Relaxed structures: P4/mmm SrNb4O6(001) on C2/m Ni3Sn4(001)

3 cells of SrNb4O6(001) on 2 of Ni3Sn4(001), with [100] along [010]; the film is strained by −2.8% and −2.9% in the plane and +1.6% along its normal. The learned potential PET-MAD placed the film on the substrate, for up to three pairs of terminations. DFT then relaxed up to 6 Å on each side of the interface, with the rest of the substrate held and the rest of the film rigid, and the same atoms of each slab alone.

The interface (24 Nb, 18 Ni, 36 O, 24 Sn and 6 Sr atoms), relaxed in r2SCAN+rVV10:
108
Lattice="4.0406 0 0 0 12.1352 0 0 0 44.8" pbc="T T F"
Sn 2.02 2.15 7.138
Sn 4.04 8.218 7.138
Ni 0 0.564 7.225
Ni 2.02 6.631 7.225
Sn 4.039 5.04 7.597
Sn 2.019 11.107 7.597
Ni 4.039 2.737 8.646
Ni 2.019 8.804 8.646
Sn 0 0.365 9.672
Sn 2.021 6.432 9.672
Sn 2.019 3.193 10.195
Sn 4.04 9.261 10.195
Ni 0 4.867 10.362
Ni 2.02 10.935 10.362
Ni 2.02 5.277 11.995
Ni 0 11.344 11.995
Sn 2.02 0.915 12.111
Sn 0 6.983 12.111
Sn 0 3.708 12.742
Sn 2.02 9.775 12.742
Ni 0 1.363 13.684
Ni 2.02 7.43 13.684
Sn 2.02 5.085 14.625
Sn 0 11.153 14.625
Sn 2.02 1.81 15.257
Sn 0 7.878 15.257
Ni 0 3.517 15.372
Ni 2.02 9.584 15.372
Ni 2.021 3.93 17.034
Ni 4.039 9.988 17.026
Sn 0.002 5.598 17.218
Sn 2.018 11.659 17.175
Sn 0 2.346 17.684
Sn 2.018 8.402 17.671
Ni 2.022 6.067 18.737
Ni 4.039 12.123 18.678
Sn 2.019 3.725 19.743
Sn 4.031 9.796 19.726
Ni 4.04 2.106 20.12
Ni 2.012 8.217 20.113
Sn 2.021 0.464 20.229
Sn 0 6.611 20.294
Sr 1.92 10.217 22.885
Sr 1.929 2.302 23.116
Sr 2.032 6.202 23.112
O 3.871 4.158 23.179
O 3.885 8.48 23.27
O 3.94 11.835 23.263
O 3.946 2.113 24.988
O 3.944 6.204 25.047
Nb 3.942 0.088 25.088
O 1.91 4.171 25.124
Nb 3.949 4.178 25.077
Nb 3.953 8.251 25.13
O 1.921 0.135 25.181
O 1.913 8.202 25.198
O 3.948 10.222 25.483
O 3.933 0.237 27.117
O 3.914 4.132 27.074
O 3.917 8.058 27.135
Sr 1.924 10.251 27.145
Sr 1.916 2.095 27.155
Sr 1.918 6.217 27.161
O 1.908 0.106 29.061
O 3.928 2.128 29.061
O 1.908 4.151 29.061
O 3.928 6.173 29.061
O 1.908 8.196 29.061
O 3.928 10.218 29.061
Nb 3.928 0.105 29.224
Nb 3.928 4.151 29.224
Nb 3.928 8.195 29.224
Nb 1.907 0.106 31.211
Nb 3.927 2.127 31.211
Nb 1.907 4.151 31.211
Nb 3.927 6.172 31.211
Nb 1.907 8.196 31.211
Nb 3.927 10.217 31.211
O 1.907 2.128 31.302
O 1.907 6.173 31.302
O 1.907 10.219 31.302
O 1.908 0.106 33.367
Nb 3.928 0.106 33.367
O 3.929 2.128 33.367
O 1.908 4.151 33.367
Nb 3.928 4.151 33.367
O 3.929 6.173 33.367
O 1.908 8.196 33.367
Nb 3.928 8.196 33.367
O 3.929 10.218 33.367
O 1.909 2.128 35.378
O 1.909 6.173 35.378
O 1.909 10.218 35.378
Nb 1.908 0.105 35.586
Nb 3.93 2.121 35.586
Nb 1.908 4.151 35.586
Nb 3.93 6.166 35.586
Nb 1.908 8.195 35.586
Nb 3.93 10.211 35.586
Nb 3.931 0.11 37.524
Nb 3.931 4.155 37.524
Nb 3.931 8.2 37.524
O 1.909 0.105 37.653
O 3.926 2.131 37.655
O 1.909 4.15 37.653
O 3.926 6.176 37.655
O 1.909 8.195 37.653
O 3.926 10.221 37.655

The strained slab of P4/mmm SrNb4O6(001) alone (24 Nb, 36 O and 6 Sr atoms), relaxed in r2SCAN+rVV10:
66
Lattice="4.0406 0 0 0 12.1352 0 0 0 28" pbc="T T F"
O 3.916 0.105 6.761
O 3.916 4.15 6.761
O 3.916 8.195 6.761
Sr 1.905 2.135 7
Sr 1.905 6.18 7
Sr 1.905 10.225 7
O 1.9 0.109 8.717
Nb 3.921 0.11 8.722
O 3.921 2.131 8.714
O 1.9 4.154 8.717
Nb 3.921 4.155 8.722
O 3.921 6.176 8.714
O 1.9 8.199 8.717
Nb 3.921 8.2 8.722
O 3.921 10.221 8.714
O 3.92 0.108 10.692
O 3.92 4.153 10.692
O 3.92 8.198 10.692
Sr 1.901 2.13 10.892
Sr 1.901 6.175 10.892
Sr 1.901 10.22 10.892
O 1.9 0.108 12.672
O 3.92 2.13 12.673
O 1.9 4.153 12.672
O 3.92 6.175 12.673
O 1.9 8.198 12.672
O 3.92 10.22 12.673
Nb 3.92 0.108 12.835
Nb 3.92 4.153 12.835
Nb 3.92 8.198 12.835
Nb 1.9 0.108 14.822
Nb 3.92 2.13 14.822
Nb 1.9 4.153 14.822
Nb 3.92 6.175 14.822
Nb 1.9 8.198 14.822
Nb 3.92 10.22 14.822
O 1.9 2.131 14.913
O 1.9 6.176 14.913
O 1.9 10.221 14.913
O 1.9 0.108 16.978
Nb 3.92 0.108 16.979
O 3.921 2.131 16.978
O 1.9 4.153 16.978
Nb 3.92 4.153 16.979
O 3.921 6.176 16.978
O 1.9 8.198 16.978
Nb 3.92 8.198 16.979
O 3.921 10.221 16.978
O 1.901 2.131 18.989
O 1.901 6.176 18.989
O 1.901 10.221 18.989
Nb 1.9 0.108 19.198
Nb 3.922 2.123 19.198
Nb 1.9 4.153 19.198
Nb 3.922 6.168 19.198
Nb 1.9 8.198 19.198
Nb 3.922 10.213 19.198
Nb 3.924 0.113 21.136
Nb 3.924 4.158 21.136
Nb 3.924 8.203 21.136
O 1.901 0.107 21.264
O 3.919 2.133 21.266
O 1.901 4.152 21.264
O 3.919 6.178 21.266
O 1.901 8.197 21.264
O 3.919 10.223 21.266

The interface (24 Nb, 18 Ni, 36 O, 24 Sn and 6 Sr atoms), relaxed in r2SCAN+rVV10:
108
Lattice="4.0406 0 0 0 12.1352 0 0 0 43.2" pbc="T T F"
Ni 0 0.564 6.739
Sn 2.02 2.15 6.651
Ni 2.02 6.631 6.739
Sn 4.04 8.218 6.651
Sn 4.039 5.04 7.111
Sn 2.019 11.107 7.111
Ni 4.039 2.737 8.16
Ni 2.019 8.804 8.16
Sn 0 0.365 9.186
Sn 2.021 6.432 9.186
Sn 2.019 3.193 9.709
Sn 4.04 9.261 9.709
Ni 0 4.867 9.876
Ni 2.02 10.935 9.876
Ni 2.02 5.277 11.509
Ni 0 11.344 11.509
Sn 2.02 0.915 11.624
Sn 0 6.983 11.624
Sn 0 3.708 12.256
Sn 2.02 9.775 12.256
Ni 0 1.363 13.197
Ni 2.02 7.43 13.197
Sn 2.02 5.085 14.139
Sn 0 11.153 14.139
Sn 2.02 1.81 14.77
Sn 0 7.878 14.77
Ni 0 3.517 14.886
Ni 2.02 9.584 14.886
Ni 2.02 3.945 16.549
Sn 0 5.625 16.624
Ni 0 9.994 16.563
Sn 2.021 11.678 16.571
Sn 0 2.409 17.288
Sn 2.021 8.487 17.296
Ni 0 0.028 18.151
Ni 2.02 6.12 18.28
Sn 2.021 3.793 19.217
Sn 0 9.927 19.272
Sn 2.021 0.582 19.529
Sn 0 6.799 19.556
Ni 0 2.225 19.867
Ni 2.021 8.363 19.903
Nb 2.022 2.296 22.008
O 2.022 0.243 22.097
O 0.002 2.269 22.057
O 2.022 4.305 22.128
O 0.002 6.296 22.075
Nb 2.023 6.305 22.09
O 2.022 8.331 22.06
Nb 2.023 10.349 22.052
O 0.002 10.387 22.086
Nb 2.022 0.257 24.148
Nb 0.001 2.268 24.129
Nb 0.002 6.314 24.131
Nb 2.022 8.348 24.143
Nb 0.002 10.362 24.121
Nb 2.022 4.291 24.169
O 0.002 0.248 24.293
O 0.002 4.291 24.302
O 0.002 8.338 24.295
O 2.022 0.251 26.337
O 0.002 2.269 26.329
Nb 2.022 2.269 26.306
O 2.022 4.293 26.349
O 0.002 6.321 26.329
Nb 2.022 6.316 26.322
O 2.022 8.34 26.326
O 0.002 10.367 26.333
Nb 2.022 10.364 26.32
O 0.002 0.252 28.392
O 0.002 4.297 28.392
O 0.002 8.342 28.392
Nb 2.022 0.251 28.484
Nb 0.002 2.274 28.483
Nb 2.022 4.296 28.484
Nb 0.002 6.319 28.483
Nb 2.022 8.341 28.484
Nb 0.002 10.364 28.483
Nb 2.022 2.274 30.471
Nb 2.022 6.319 30.471
Nb 2.022 10.364 30.471
O 2.022 0.251 30.633
O 0.002 2.275 30.633
O 2.022 4.296 30.633
O 0.002 6.32 30.633
O 2.022 8.341 30.633
O 0.002 10.365 30.633
Sr 0.005 0.253 32.414
Sr 0.005 4.298 32.414
Sr 0.005 8.343 32.414
O 2.015 2.27 32.617
O 2.015 6.315 32.617
O 2.015 10.36 32.617
O 2.024 0.25 34.596
Nb 2.022 2.274 34.585
O 4.04 2.276 34.596
O 2.024 4.295 34.596
Nb 2.022 6.319 34.585
O 4.04 6.321 34.596
O 2.024 8.34 34.596
Nb 2.022 10.364 34.585
O 4.04 10.366 34.596
Sr 0.011 0.257 36.306
Sr 0.011 4.302 36.306
Sr 0.011 8.347 36.306
O 2.009 2.261 36.572
O 2.009 6.306 36.572
O 2.009 10.351 36.572

The strained slab of P4/mmm SrNb4O6(001) alone (24 Nb, 36 O and 6 Sr atoms), relaxed in r2SCAN+rVV10:
66
Lattice="4.0406 0 0 0 12.1352 0 0 0 28" pbc="T T F"
O 2.028 0.249 6.776
O 0.008 2.273 6.758
O 2.028 4.294 6.776
O 0.007 6.317 6.758
O 2.028 8.339 6.776
O 0.008 10.362 6.758
Nb 2.028 2.271 6.861
Nb 2.028 6.316 6.861
Nb 2.028 10.361 6.86
Nb 2.028 0.248 8.841
Nb 0.008 2.271 8.81
Nb 2.028 4.292 8.841
Nb 0.007 6.316 8.81
Nb 2.028 8.338 8.841
Nb 0.008 10.361 8.81
O 0.007 0.249 9.015
O 0.007 4.293 9.015
O 0.007 8.339 9.015
O 2.028 0.249 11.033
O 0.007 2.272 11.026
Nb 2.027 2.272 11.037
O 2.028 4.294 11.034
O 0.007 6.317 11.026
Nb 2.027 6.316 11.037
O 2.028 8.339 11.034
O 0.007 10.362 11.026
Nb 2.027 10.362 11.037
O 0.008 0.249 13.086
O 0.008 4.294 13.086
O 0.008 8.339 13.086
Nb 2.028 0.248 13.177
Nb 0.008 2.272 13.177
Nb 2.028 4.293 13.177
Nb 0.008 6.316 13.177
Nb 2.028 8.338 13.177
Nb 0.008 10.362 13.177
Nb 2.028 2.271 15.165
Nb 2.028 6.316 15.165
Nb 2.028 10.361 15.165
O 2.028 0.248 15.326
O 0.008 2.272 15.327
O 2.028 4.294 15.326
O 0.008 6.317 15.327
O 2.028 8.339 15.326
O 0.008 10.362 15.327
Sr 0.011 0.251 17.108
Sr 0.011 4.296 17.108
Sr 0.011 8.341 17.108
O 2.021 2.267 17.311
O 2.021 6.312 17.311
O 2.021 10.357 17.311
O 2.03 0.247 19.29
O 0.005 2.273 19.29
Nb 2.028 2.271 19.279
O 2.03 4.292 19.29
O 0.005 6.318 19.29
Nb 2.028 6.316 19.279
O 2.03 8.337 19.29
O 0.005 10.363 19.29
Nb 2.028 10.361 19.279
Sr 0.017 0.254 20.999
Sr 0.017 4.299 20.999
Sr 0.017 8.344 20.999
O 2.015 2.259 21.265
O 2.015 6.303 21.265
O 2.015 10.349 21.265
